Relaxed structures from a DFT study of Rh(cod)Cp adsorbed on Rh(111) precovered with 1.3 (Cp) per nm²

They can include metastable forms and reference structures, such as a clean host or a free molecule. Learned potentials proposed many of the starting structures, and made any amorphous part.

A slab (C23H27Rh101), relaxed in rev-vdW-DF2 with the first 50 atoms held:
151
Lattice="13.4753 0 0 -6.7377 11.67 0 0 0 30" pbc="T T F"
Rh 0 1.556 6
Rh 2.695 1.556 6
Rh 5.39 1.556 6
Rh 8.085 1.556 6
Rh 10.78 1.556 6
Rh -1.347 3.89 6
Rh 1.348 3.89 6
Rh 4.043 3.89 6
Rh 6.738 3.89 6
Rh 9.433 3.89 6
Rh -2.695 6.224 6
Rh 0 6.224 6
Rh 2.695 6.224 6
Rh 5.39 6.224 6
Rh 8.085 6.224 6
Rh -4.043 8.558 6
Rh -1.347 8.558 6
Rh 1.348 8.558 6
Rh 4.043 8.558 6
Rh 6.738 8.558 6
Rh -5.39 10.892 6
Rh -2.695 10.892 6
Rh 0 10.892 6
Rh 2.695 10.892 6
Rh 5.39 10.892 6
Rh 1.348 0.778 8.2
Rh 4.043 0.778 8.2
Rh 6.738 0.778 8.2
Rh 9.433 0.778 8.2
Rh 12.128 0.778 8.2
Rh 0 3.112 8.2
Rh 2.695 3.112 8.2
Rh 5.39 3.112 8.2
Rh 8.085 3.112 8.2
Rh 10.78 3.112 8.2
Rh -1.347 5.446 8.2
Rh 1.348 5.446 8.2
Rh 4.043 5.446 8.2
Rh 6.738 5.446 8.2
Rh 9.433 5.446 8.2
Rh -2.695 7.78 8.2
Rh 0 7.78 8.2
Rh 2.695 7.78 8.2
Rh 5.39 7.78 8.2
Rh 8.085 7.78 8.2
Rh -4.043 10.114 8.2
Rh -1.347 10.114 8.2
Rh 1.348 10.114 8.2
Rh 4.043 10.114 8.2
Rh 6.738 10.114 8.2
Rh -2.696 4.671 10.347
Rh -6.733 11.667 10.349
Rh 1.344 11.668 10.345
Rh 2.691 0.012 10.374
Rh 5.385 0.008 10.371
Rh -1.342 2.336 10.354
Rh 1.363 2.331 10.375
Rh 4.045 2.331 10.373
Rh 6.724 2.33 10.376
Rh 9.428 2.337 10.353
Rh 0.006 4.677 10.382
Rh 2.702 4.667 10.377
Rh 5.384 4.664 10.366
Rh 8.075 4.681 10.385
Rh -1.341 6.991 10.367
Rh 1.341 7.002 10.373
Rh 4.04 6.994 10.36
Rh 6.746 7.002 10.378
Rh 9.424 7.006 10.375
Rh -2.697 9.338 10.369
Rh 0.005 9.332 10.366
Rh 2.685 9.329 10.376
Rh 5.404 9.323 10.378
Rh 8.086 9.33 10.376
Rh 4.043 11.662 10.353
Rh -0.024 1.546 12.523
Rh 8.104 1.546 12.521
Rh 10.778 1.555 12.53
Rh -1.369 3.871 12.525
Rh 1.318 3.866 12.498
Rh 6.763 3.882 12.507
Rh 9.441 3.87 12.522
Rh -2.688 6.192 12.506
Rh 2.711 6.224 12.549
Rh 5.372 6.212 12.513
Rh -1.372 8.57 12.492
Rh 4.056 8.585 12.497
Rh -5.413 10.915 12.516
Rh -2.697 10.864 12.504
Rh 0.021 10.906 12.508
Rh 2.698 10.916 12.521
Rh 5.379 10.908 12.521
Rh 4.055 3.893 12.611
Rh -4.033 8.563 12.598
Rh 2.675 1.548 12.708
Rh 5.411 1.542 12.695
Rh -0.013 6.214 12.696
Rh 8.09 6.195 12.707
Rh 1.35 8.582 12.677
Rh 6.719 8.575 12.709
C 4.075 3.302 14.645
C -4.536 8.27 14.638
C 3.311 1.05 14.729
C 4.789 1.036 14.724
C 2.883 2.423 14.706
C 5.246 2.398 14.699
C 0.825 5.939 14.733
C 7.35 6.506 14.731
C 8.756 6.804 14.702
C 6.615 7.788 14.733
C 2.01 8.02 14.723
C 7.581 8.852 14.704
C 2.161 6.559 14.825
C -0.157 7.018 14.766
C 0.577 8.299 14.8
H 0.623 4.912 15.036
H 3.105 6.033 14.984
H 2.8 8.725 14.985
H 2.722 0.227 15.135
H 5.367 0.198 15.117
H 6.219 2.721 15.074
H 1.92 2.762 15.092
H 6.925 5.588 15.142
H 9.53 6.128 15.071
H -1.19 6.917 15.097
H 5.609 7.884 15.146
H 0.124 9.253 15.068
H 7.39 9.86 15.075
H 4.099 4.223 15.24
H -3.712 8.744 15.185
Rh 1.257 7.151 16.755
H 2.438 4.853 17.425
H 3.786 6.845 17.543
H 0.18 9.415 17.687
C 2.047 5.677 18.037
H -1.127 7.412 17.958
C 2.849 6.852 18.115
C 0.657 8.578 18.212
C -0.117 7.404 18.385
H 0.415 4.455 18.627
H 2.366 9.79 18.555
C 1.031 5.25 19.075
C 1.839 8.972 19.072
C 2.825 7.809 19.299
C 0.11 6.407 19.512
H 3.835 8.216 19.459
H -0.859 5.998 19.836
H 1.531 4.793 19.951
H 1.497 9.391 20.039
H 2.573 7.256 20.217
H 0.527 6.927 20.387

A slab (C23H27Rh101), relaxed in rev-vdW-DF2 with the first 50 atoms held:
151
Lattice="13.4753 0 0 -6.7377 11.67 0 0 0 30" pbc="T T F"
Rh 0 1.556 6
Rh 2.695 1.556 6
Rh 5.39 1.556 6
Rh 8.085 1.556 6
Rh 10.78 1.556 6
Rh -1.347 3.89 6
Rh 1.348 3.89 6
Rh 4.043 3.89 6
Rh 6.738 3.89 6
Rh 9.433 3.89 6
Rh -2.695 6.224 6
Rh 0 6.224 6
Rh 2.695 6.224 6
Rh 5.39 6.224 6
Rh 8.085 6.224 6
Rh -4.043 8.558 6
Rh -1.347 8.558 6
Rh 1.348 8.558 6
Rh 4.043 8.558 6
Rh 6.738 8.558 6
Rh -5.39 10.892 6
Rh -2.695 10.892 6
Rh 0 10.892 6
Rh 2.695 10.892 6
Rh 5.39 10.892 6
Rh 1.348 0.778 8.2
Rh 4.043 0.778 8.2
Rh 6.738 0.778 8.2
Rh 9.433 0.778 8.2
Rh 12.128 0.778 8.2
Rh 0 3.112 8.2
Rh 2.695 3.112 8.2
Rh 5.39 3.112 8.2
Rh 8.085 3.112 8.2
Rh 10.78 3.112 8.2
Rh -1.347 5.446 8.2
Rh 1.348 5.446 8.2
Rh 4.043 5.446 8.2
Rh 6.738 5.446 8.2
Rh 9.433 5.446 8.2
Rh -2.695 7.78 8.2
Rh 0 7.78 8.2
Rh 2.695 7.78 8.2
Rh 5.39 7.78 8.2
Rh 8.085 7.78 8.2
Rh -4.043 10.114 8.2
Rh -1.347 10.114 8.2
Rh 1.348 10.114 8.2
Rh 4.043 10.114 8.2
Rh 6.738 10.114 8.2
Rh 2.701 4.666 10.345
Rh 2.691 -0.001 10.376
Rh 1.365 2.323 10.368
Rh 4.041 2.326 10.38
Rh 6.744 2.334 10.366
Rh 9.424 2.331 10.365
Rh 12.128 2.323 10.359
Rh 0.002 4.665 10.351
Rh 5.393 4.677 10.373
Rh 8.082 4.681 10.37
Rh 10.775 4.666 10.351
Rh -1.348 7.008 10.353
Rh 1.353 7.015 10.359
Rh 4.06 6.996 10.375
Rh 6.74 7.001 10.376
Rh 9.418 7 10.376
Rh -2.702 9.343 10.362
Rh 2.701 9.347 10.379
Rh 5.4 9.328 10.361
Rh 8.075 9.339 10.394
Rh 0.001 9.357 10.377
Rh -6.727 11.656 10.367
Rh -1.34 11.658 10.38
Rh 1.353 11.668 10.373
Rh 4.037 11.657 10.378
Rh -0.023 1.577 12.498
Rh 5.397 1.586 12.494
Rh 10.811 1.578 12.512
Rh -1.343 3.895 12.522
Rh 1.341 3.913 12.514
Rh 4.017 3.899 12.518
Rh 6.741 3.866 12.505
Rh 9.458 3.892 12.516
Rh -2.674 6.211 12.524
Rh -0.003 6.217 12.526
Rh 2.676 6.211 12.521
Rh -4.012 8.533 12.499
Rh -1.347 8.534 12.522
Rh 1.342 8.518 12.509
Rh 4.03 8.556 12.505
Rh -2.682 10.872 12.546
Rh 5.39 10.88 12.511
Rh 8.1 1.577 12.605
Rh 6.721 8.555 12.613
Rh 2.697 1.579 12.689
Rh 5.362 6.206 12.698
Rh 8.104 6.212 12.702
Rh -5.397 10.894 12.687
Rh 0.006 10.885 12.712
Rh 2.722 10.888 12.696
C 8.156 1.009 14.639
C 6.708 7.95 14.648
C 6.968 0.135 14.706
C 9.326 0.105 14.694
C 3.347 1.02 14.744
C 5.979 5.687 14.722
C 7.456 5.692 14.723
C 5.532 7.053 14.703
C 7.894 7.061 14.705
C 0.651 10.43 14.741
C 2.129 10.413 14.733
C -4.571 10.614 14.728
C 1.184 0.021 14.771
C 1.916 1.301 14.804
C -3.239 11.228 14.841
H 4.128 1.73 15.017
H -4.756 9.583 15.019
H -2.308 10.674 14.979
H 10.301 0.436 15.055
H 6.021 0.5 15.102
H 1.463 2.251 15.086
H 5.396 4.851 15.112
H 8.046 4.864 15.12
H 4.562 7.383 15.079
H 8.864 7.383 15.092
H 2.701 9.573 15.129
H -6.595 11.593 15.081
H 8.172 1.955 15.193
H 6.686 8.879 15.231
H 0.067 9.605 15.155
Rh 2.577 0.079 16.766
H -2.917 9.455 17.307
H -1.626 11.468 17.568
H 1.428 2.254 17.823
H 0.176 0.204 17.956
C -3.338 10.228 17.964
C -2.57 11.417 18.126
C 1.923 1.4 18.303
C 1.181 0.198 18.394
H -4.94 8.924 18.451
H 3.588 2.638 18.75
C -4.353 9.707 18.959
C 3.083 1.771 19.204
C 4.102 0.626 19.367
C -5.311 10.807 19.457
H 5.098 1.052 19.564
H 7.205 10.352 19.745
H -3.85 9.208 19.81
H 3.859 0.009 20.245
H 2.716 2.113 20.191
H -4.916 11.282 20.369

A slab (C23H27Rh101), relaxed in rev-vdW-DF2 with the first 50 atoms held:
151
Lattice="13.4753 0 0 -6.7377 11.67 0 0 0 30" pbc="T T F"
Rh 0 1.556 6
Rh 2.695 1.556 6
Rh 5.39 1.556 6
Rh 8.085 1.556 6
Rh 10.78 1.556 6
Rh -1.347 3.89 6
Rh 1.348 3.89 6
Rh 4.043 3.89 6
Rh 6.738 3.89 6
Rh 9.433 3.89 6
Rh -2.695 6.224 6
Rh 0 6.224 6
Rh 2.695 6.224 6
Rh 5.39 6.224 6
Rh 8.085 6.224 6
Rh -4.043 8.558 6
Rh -1.347 8.558 6
Rh 1.348 8.558 6
Rh 4.043 8.558 6
Rh 6.738 8.558 6
Rh -5.39 10.892 6
Rh -2.695 10.892 6
Rh 0 10.892 6
Rh 2.695 10.892 6
Rh 5.39 10.892 6
Rh 1.348 0.778 8.2
Rh 4.043 0.778 8.2
Rh 6.738 0.778 8.2
Rh 9.433 0.778 8.2
Rh 12.128 0.778 8.2
Rh 0 3.112 8.2
Rh 2.695 3.112 8.2
Rh 5.39 3.112 8.2
Rh 8.085 3.112 8.2
Rh 10.78 3.112 8.2
Rh -1.347 5.446 8.2
Rh 1.348 5.446 8.2
Rh 4.043 5.446 8.2
Rh 6.738 5.446 8.2
Rh 9.433 5.446 8.2
Rh -2.695 7.78 8.2
Rh 0 7.78 8.2
Rh 2.695 7.78 8.2
Rh 5.39 7.78 8.2
Rh 8.085 7.78 8.2
Rh -4.043 10.114 8.2
Rh -1.347 10.114 8.2
Rh 1.348 10.114 8.2
Rh 4.043 10.114 8.2
Rh 6.738 10.114 8.2
Rh 0.012 0.001 10.374
Rh 2.685 0.005 10.38
Rh 5.387 0.003 10.35
Rh 8.087 0.012 10.351
Rh 10.789 0.002 10.354
Rh -1.338 2.335 10.364
Rh 1.35 2.326 10.372
Rh 4.026 2.33 10.38
Rh 6.735 2.352 10.374
Rh 9.436 2.351 10.376
Rh 0.004 4.675 10.368
Rh 2.698 4.676 10.364
Rh 5.402 4.656 10.374
Rh 8.088 4.666 10.374
Rh 10.772 4.658 10.377
Rh -1.345 6.989 10.366
Rh 1.35 7.006 10.374
Rh 4.043 6.991 10.368
Rh 6.749 6.996 10.365
Rh 9.426 6.996 10.367
Rh -5.391 9.35 10.38
Rh -2.692 9.329 10.36
Rh 0.008 9.33 10.363
Rh 2.69 9.33 10.366
Rh 5.389 9.327 10.36
Rh 5.391 1.546 12.513
Rh 8.086 1.521 12.509
Rh 10.794 1.543 12.514
Rh -1.341 3.873 12.517
Rh 1.348 3.887 12.503
Rh 4.048 3.883 12.518
Rh -2.673 6.23 12.511
Rh 5.375 6.229 12.509
Rh -4.039 8.547 12.517
Rh 6.737 8.546 12.523
Rh -1.364 8.562 12.519
Rh 4.065 8.561 12.522
Rh -2.66 10.871 12.512
Rh -0.001 10.906 12.514
Rh 2.702 10.91 12.515
Rh 5.361 10.872 12.519
Rh -0.012 1.548 12.591
Rh 0.004 6.198 12.623
Rh 2.696 6.196 12.618
Rh 8.089 6.238 12.61
Rh 1.352 8.595 12.583
Rh 2.718 1.556 12.71
Rh 6.727 3.881 12.702
Rh 9.452 3.882 12.7
Rh -5.391 10.859 12.702
C 0.475 1.269 14.636
C 8.093 5.663 14.646
C 2.797 0.776 14.737
C 1.835 1.843 14.703
C 7.352 3.407 14.733
C 8.83 3.405 14.733
C 6.912 4.775 14.705
C 9.272 4.773 14.704
C 2.102 6.24 14.714
C 0.61 6.258 14.714
C -4.684 11.168 14.735
C -6.087 11.474 14.701
C 1.386 8.503 14.866
C 0.215 7.648 14.986
C 2.533 7.617 14.997
H 3.805 0.862 15.145
H 6.77 2.575 15.13
H 9.412 2.572 15.127
H 2.026 2.851 15.077
H 5.943 5.117 15.074
H 10.242 5.113 15.071
H 0.036 5.414 15.111
H 2.655 5.382 15.108
H 3.574 7.945 15.062
H -0.817 8.001 15.052
H 1.4 9.574 15.071
H -4.261 10.247 15.137
H 6.604 10.805 15.059
H -0.353 1.747 15.171
H 8.094 6.613 15.191
Rh 1.372 7.358 16.846
H 3.645 6.166 17.632
H -0.898 8.51 17.681
H 3.556 8.559 17.819
H -0.776 6.114 17.885
C 2.818 6.586 18.22
C -0.048 8.099 18.241
C 2.769 7.995 18.333
C 0.012 6.692 18.381
H 2.172 4.62 18.694
H 0.603 10.072 18.673
C 2.17 5.61 19.178
C 0.626 9.089 19.168
C 0.717 5.99 19.532
C 2.092 8.722 19.486
H 2.651 9.643 19.71
H 0.16 5.079 19.797
H 2.777 5.5 20.098
H 0.046 9.203 20.104
H 0.692 6.63 20.428
H 2.148 8.106 20.396

A slab (C23H27Rh101), relaxed in rev-vdW-DF2 with the first 50 atoms held:
151
Lattice="13.4753 0 0 -6.7377 11.67 0 0 0 30" pbc="T T F"
Rh 0 1.556 6
Rh 2.695 1.556 6
Rh 5.39 1.556 6
Rh 8.085 1.556 6
Rh 10.78 1.556 6
Rh -1.347 3.89 6
Rh 1.348 3.89 6
Rh 4.043 3.89 6
Rh 6.738 3.89 6
Rh 9.433 3.89 6
Rh -2.695 6.224 6
Rh 0 6.224 6
Rh 2.695 6.224 6
Rh 5.39 6.224 6
Rh 8.085 6.224 6
Rh -4.043 8.558 6
Rh -1.347 8.558 6
Rh 1.348 8.558 6
Rh 4.043 8.558 6
Rh 6.738 8.558 6
Rh -5.39 10.892 6
Rh -2.695 10.892 6
Rh 0 10.892 6
Rh 2.695 10.892 6
Rh 5.39 10.892 6
Rh 1.348 0.778 8.2
Rh 4.043 0.778 8.2
Rh 6.738 0.778 8.2
Rh 9.433 0.778 8.2
Rh 12.128 0.778 8.2
Rh 0 3.112 8.2
Rh 2.695 3.112 8.2
Rh 5.39 3.112 8.2
Rh 8.085 3.112 8.2
Rh 10.78 3.112 8.2
Rh -1.347 5.446 8.2
Rh 1.348 5.446 8.2
Rh 4.043 5.446 8.2
Rh 6.738 5.446 8.2
Rh 9.433 5.446 8.2
Rh -2.695 7.78 8.2
Rh 0 7.78 8.2
Rh 2.695 7.78 8.2
Rh 5.39 7.78 8.2
Rh 8.085 7.78 8.2
Rh -4.043 10.114 8.2
Rh -1.347 10.114 8.2
Rh 1.348 10.114 8.2
Rh 4.043 10.114 8.2
Rh 6.738 10.114 8.2
Rh -5.39 9.341 10.346
Rh 2.706 0.004 10.377
Rh 10.78 0 10.374
Rh 13.465 -0.001 10.373
Rh 1.338 2.346 10.378
Rh 4.044 2.337 10.365
Rh 6.739 2.324 10.361
Rh 9.441 2.325 10.363
Rh 12.123 2.33 10.362
Rh -2.687 4.666 10.354
Rh 0.013 4.662 10.375
Rh 2.694 4.668 10.373
Rh 5.378 4.663 10.365
Rh 8.084 4.663 10.357
Rh -4.04 7.006 10.353
Rh -1.336 7.011 10.372
Rh 1.362 6.998 10.374
Rh 4.029 7.005 10.383
Rh 6.727 7.001 10.356
Rh -2.684 9.341 10.371
Rh 0.005 9.338 10.367
Rh 2.696 9.352 10.372
Rh 5.386 9.351 10.374
Rh -1.346 11.657 10.383
Rh 1.356 11.657 10.395
Rh 2.679 1.546 12.501
Rh 0.009 1.569 12.511
Rh 5.4 1.579 12.521
Rh 8.07 1.588 12.509
Rh -1.365 3.896 12.521
Rh 6.746 3.896 12.523
Rh 9.433 3.906 12.525
Rh -2.706 6.22 12.521
Rh -0.028 6.239 12.508
Rh 5.423 6.241 12.513
Rh 8.086 6.22 12.526
Rh -4.072 8.527 12.51
Rh 4.048 8.546 12.508
Rh 1.353 8.552 12.505
Rh 6.754 8.552 12.518
Rh -5.402 10.879 12.51
Rh 10.781 1.585 12.602
Rh 4.058 3.884 12.6
Rh -1.35 8.56 12.604
Rh 0.002 10.883 12.6
Rh 1.331 3.885 12.709
Rh 2.705 6.238 12.704
Rh -2.752 10.901 12.682
Rh 2.694 10.897 12.708
Rh 5.414 10.893 12.695
C 10.817 1.021 14.64
C 3.569 4.157 14.641
C -1.321 9.335 14.647
C 9.64 0.13 14.703
C 11.999 0.136 14.695
C 2.203 3.593 14.705
C 1.248 4.668 14.74
C 3.402 5.626 14.7
C 2 5.94 14.738
C -0.315 10.429 14.719
C 3.349 10.432 14.736
C 4.826 10.437 14.734
C -2.645 9.983 14.765
C -2.464 11.425 14.867
H -3.574 9.444 14.955
H 3.49 0.469 15.116
H 8.678 0.48 15.081
H 12.972 0.48 15.053
H 2.001 2.588 15.081
H 0.237 4.588 15.141
H 4.192 6.285 15.065
H 1.581 6.862 15.145
H -1.128 8.339 15.069
H 5.415 9.609 15.131
H 0.687 10.226 15.101
C -1.042 11.656 15.094
H 6.15 0.975 15.19
H 10.814 1.973 15.184
H 4.389 3.681 15.192
H 2.782 9.595 15.151
Rh -1.588 10.52 16.824
H -1.791 7.944 17.588
H 5.357 1.374 17.68
H 7.334 0.007 17.827
H -3.764 9.294 17.822
C 5.262 0.422 18.219
C -1.699 8.859 18.189
C -2.861 9.646 18.333
C -0.303 11.292 18.324
H 0.32 8.36 18.616
H 3.252 0.902 18.699
C -0.505 8.886 19.121
C 4.089 0.367 19.174
C -0.045 10.318 19.466
C -3.093 10.595 19.499
H 1.032 10.306 19.695
H -4.163 10.597 19.756
H -0.714 8.312 20.044
H 4.317 0.922 20.105
H -2.568 10.22 20.391
H -0.543 10.678 20.38

A slab (C23H27Rh101), relaxed in rev-vdW-DF2 with the first 50 atoms held:
151
Lattice="13.4753 0 0 -6.7377 11.67 0 0 0 30" pbc="T T F"
Rh 0 1.556 6
Rh 2.695 1.556 6
Rh 5.39 1.556 6
Rh 8.085 1.556 6
Rh 10.78 1.556 6
Rh -1.347 3.89 6
Rh 1.348 3.89 6
Rh 4.043 3.89 6
Rh 6.738 3.89 6
Rh 9.433 3.89 6
Rh -2.695 6.224 6
Rh 0 6.224 6
Rh 2.695 6.224 6
Rh 5.39 6.224 6
Rh 8.085 6.224 6
Rh -4.043 8.558 6
Rh -1.347 8.558 6
Rh 1.348 8.558 6
Rh 4.043 8.558 6
Rh 6.738 8.558 6
Rh -5.39 10.892 6
Rh -2.695 10.892 6
Rh 0 10.892 6
Rh 2.695 10.892 6
Rh 5.39 10.892 6
Rh 1.348 0.778 8.2
Rh 4.043 0.778 8.2
Rh 6.738 0.778 8.2
Rh 9.433 0.778 8.2
Rh 12.128 0.778 8.2
Rh 0 3.112 8.2
Rh 2.695 3.112 8.2
Rh 5.39 3.112 8.2
Rh 8.085 3.112 8.2
Rh 10.78 3.112 8.2
Rh -1.347 5.446 8.2
Rh 1.348 5.446 8.2
Rh 4.043 5.446 8.2
Rh 6.738 5.446 8.2
Rh 9.433 5.446 8.2
Rh -2.695 7.78 8.2
Rh 0 7.78 8.2
Rh 2.695 7.78 8.2
Rh 5.39 7.78 8.2
Rh 8.085 7.78 8.2
Rh -4.043 10.114 8.2
Rh -1.347 10.114 8.2
Rh 1.348 10.114 8.2
Rh 4.043 10.114 8.2
Rh 6.738 10.114 8.2
Rh 0.012 -0.001 10.362
Rh 2.704 0.003 10.373
Rh -1.343 2.336 10.351
Rh 1.352 2.349 10.38
Rh 4.037 2.346 10.376
Rh 6.731 2.331 10.354
Rh 9.432 2.334 10.352
Rh -2.69 4.681 10.359
Rh 0.016 4.664 10.377
Rh 2.696 4.667 10.377
Rh 5.375 4.661 10.376
Rh 8.083 4.672 10.352
Rh -4.04 7.018 10.373
Rh -1.341 7.012 10.382
Rh 1.352 6.995 10.366
Rh 4.033 6.993 10.367
Rh 6.73 6.999 10.356
Rh -5.375 9.328 10.375
Rh -2.693 9.334 10.376
Rh -0.014 9.324 10.382
Rh 2.691 9.329 10.356
Rh 5.392 9.331 10.359
Rh -1.358 11.665 10.37
Rh 1.337 11.661 10.359
Rh 4.043 11.667 10.356
Rh -0.024 1.543 12.524
Rh 2.692 1.531 12.512
Rh 5.409 1.555 12.521
Rh 8.094 1.555 12.524
Rh 10.774 1.551 12.527
Rh -1.361 3.873 12.517
Rh 6.753 3.878 12.518
Rh 9.429 3.88 12.521
Rh -2.704 6.185 12.514
Rh -0.012 6.226 12.511
Rh 5.417 6.239 12.515
Rh 8.074 6.213 12.52
Rh 1.365 8.562 12.523
Rh 4.045 8.572 12.53
Rh 6.723 8.551 12.525
Rh -5.424 10.901 12.516
Rh 0.033 10.91 12.519
Rh 2.703 10.895 12.527
Rh 5.384 10.891 12.53
Rh 2.698 6.244 12.605
Rh -2.692 10.909 12.609
Rh 1.33 3.879 12.705
Rh 4.064 3.889 12.695
Rh -4.063 8.551 12.699
Rh -1.332 8.555 12.698
C 2.688 5.678 14.646
C -2.691 10.334 14.644
C 1.976 3.414 14.737
C 3.454 3.434 14.736
C 1.517 4.777 14.708
C 3.878 4.806 14.704
C -3.441 8.083 14.734
C -1.963 8.075 14.734
C -1.514 9.44 14.704
C -3.875 9.452 14.704
H 7.743 5.519 15.045
H 11.034 2.439 15.099
H 1.403 2.578 15.141
H 4.053 2.618 15.145
H 10.388 4.715 15.127
H 0.546 5.103 15.087
H 4.845 5.151 15.076
H -1.39 7.24 15.14
H -4.027 7.257 15.14
H -4.844 9.797 15.071
H -0.544 9.775 15.075
H 7.199 2.877 15.2
H 2.679 6.631 15.186
H -2.685 11.282 15.195
H -0.957 3.185 15.692
C 11.46 2.987 15.963
C 7.162 3.586 16.027
C 7.465 4.984 15.957
C 10.682 4.278 16.096
H 11.431 1.043 16.917
H -2.955 6.214 17.034
C 11.361 2.101 17.214
C -2.702 5.162 17.212
C 7.234 5.576 17.249
Rh 8.965 4.039 17.303
C 6.855 3.302 17.392
H 7.35 6.628 17.498
H 6.597 2.325 17.797
H -1.265 2.283 17.893
H 9.37 1.476 17.969
C 10.051 2.334 17.958
H -0.869 4.356 18.023
C 6.87 4.539 18.134
C -1.749 4.918 18.378
H -1.363 5.882 18.745
C 9.917 3.266 19.029
H 6.657 4.646 19.195
C 11.028 4.171 19.526
H 9.159 3.035 19.787
H -1.718 3.602 20.136
H 10.572 4.909 20.205
